Relaxed structures from a DFT study of the aqueous cleavage of the Si-N bond of Si(NHSiH3)2(OH)-NHSiH3 (a cluster model of silicon nitride) by HF2⁻; 3 further explicit waters

They can include metastable forms and fragments. Learned potentials proposed many of the starting structures.

The reactants' complex (2 F, 20 H, 3 N, 4 O and 4 Si atoms, charge -1, singlet), relaxed in B3LYP-D4 in a continuum of water:
33
pbc="F F F"
O -1.461 0.911 -0.357
Si -0.097 0.86 0.552
N -0.54 1.774 1.937
Si -2.105 2.365 2.375
N 0.413 -0.687 1.083
Si 0.083 -1.396 2.623
N 1.244 1.481 -0.354
Si 2.903 1.283 0.139
F -1.649 -0.527 -2.544
F -3.266 -0.02 -4.177
O -1.339 -2.951 -1.33
O 1.032 -0.298 -2.732
O 1.452 -2.517 -1.181
H -1.538 0.368 -1.182
H 0.214 2.023 2.577
H -2.002 2.939 3.74
H -2.604 3.425 1.46
H -3.118 1.279 2.384
H 0.852 -1.31 0.399
H -1.365 -1.392 2.958
H 0.556 -2.803 2.582
H 0.787 -0.697 3.73
H 1.058 2.357 -0.85
H 3.396 -0.074 -0.198
H 3.089 1.482 1.6
H 3.715 2.288 -0.59
H -2.572 -0.237 -3.476
H -0.363 -2.939 -1.236
H -1.529 -2.099 -1.779
H 1.163 0.364 -2.019
H 0.052 -0.382 -2.791
H 2.13 -3.114 -1.531
H 1.408 -1.756 -1.813

The products' complex (2 F, 20 H, 3 N, 4 O and 4 Si atoms, charge -1, singlet), relaxed in B3LYP-D4 in a continuum of water:
33
pbc="F F F"
O 2.178 1.397 1.867
Si 0.847 0.632 1.146
N 1.031 -1 0.579
Si 1.776 -1.531 -0.879
N -0.635 1.527 0.953
Si -1.851 1.768 2.154
N -2.284 -0.709 -0.616
Si -2.085 -2.36 -0.106
F 0.293 0.077 2.7
F 1.435 1.213 -0.398
O -1.531 -0.222 -3.257
O 0.031 2.026 -2.631
O 4.654 0.998 0.743
H 2.212 1.268 2.825
H 0.809 -1.728 1.255
H 1.027 -1.162 -2.106
H 3.168 -1.029 -1.054
H 1.853 -3.016 -0.828
H -0.698 2.128 0.133
H -2.863 2.691 1.57
H -1.354 2.393 3.409
H -2.554 0.515 2.528
H -1.66 -0.025 -0.17
H -3.344 -3.069 -0.45
H -0.967 -2.993 -0.843
H -1.831 -2.524 1.35
H -3.24 -0.355 -0.541
H -1.821 -0.45 -2.328
H -0.877 -0.902 -3.48
H -0.517 1.246 -2.878
H 0.529 1.732 -1.844
H 3.76 1.141 1.138
H 4.508 0.328 0.059

An intermediate (2 F, 20 H, 3 N, 4 O and 4 Si atoms, charge -1, singlet), relaxed in B3LYP-D4 in a continuum of water:
33
pbc="F F F"
O -1.301 0.951 0.605
Si 0.307 0.347 0.027
N -0.06 -1.311 0.526
Si 1.134 -2.546 0.746
N -0.015 0.786 -1.631
Si 0.991 0.481 -2.99
N 1.13 1.426 1.12
Si 2.826 1.673 1.244
F 1.903 -0.241 -0.508
F -1.787 3.299 0.552
O -3.41 -0.262 -0.697
O -1.751 -2.286 -1.555
O -1.656 0.461 3.299
H -2.074 0.511 0.175
H -0.854 -1.394 1.161
H 0.455 -3.684 1.426
H 2.289 -2.16 1.599
H 1.664 -3.055 -0.543
H -0.909 1.23 -1.829
H 1.278 -0.961 -3.22
H 0.263 0.975 -4.194
H 2.301 1.186 -2.958
H 0.552 2.01 1.721
H 3.037 2.749 2.255
H 3.467 2.132 -0.018
H 3.589 0.486 1.712
H -1.566 2.288 0.568
H -4.064 -0.646 -0.094
H -2.919 -1.034 -1.07
H -1.071 -1.962 -0.909
H -1.379 -2.096 -2.429
H -1.525 0.638 2.336
H -0.843 0.011 3.572

An intermediate (2 F, 20 H, 3 N, 4 O and 4 Si atoms, charge -1, singlet), relaxed in B3LYP-D4 in a continuum of water:
33
pbc="F F F"
O 1.217 1.361 0.685
Si -0.338 1.128 0.057
N -0.784 1.931 -1.415
Si -1.572 3.461 -1.54
N -1.407 0.037 0.867
Si -2.582 0.456 2.057
N 0.491 -0.37 -0.972
Si 2.086 -0.044 -1.74
F 1.008 -2.597 0.608
F -0.952 2.465 0.978
O -1.526 -3.189 0.592
O 2.715 -3.747 -0.994
O 2.052 -0.831 2.286
H 1.294 2.149 1.244
H -0.639 1.459 -2.305
H -2.909 3.504 -0.892
H -1.77 3.725 -2.991
H -0.774 4.585 -0.985
H -1.394 -0.953 0.625
H -3.616 1.408 1.571
H -3.278 -0.802 2.441
H -1.998 1.039 3.295
H -0.184 -0.699 -1.672
H 3.143 -0.344 -0.758
H 2.206 -0.947 -2.908
H 2.138 1.358 -2.197
H 1.821 -0.016 1.796
H 1.679 -1.546 1.712
H -0.55 -3.004 0.642
H 3.539 -3.249 -0.894
H 2.077 -3.309 -0.368
H 0.627 -1.191 -0.338
H -1.819 -3.23 1.514
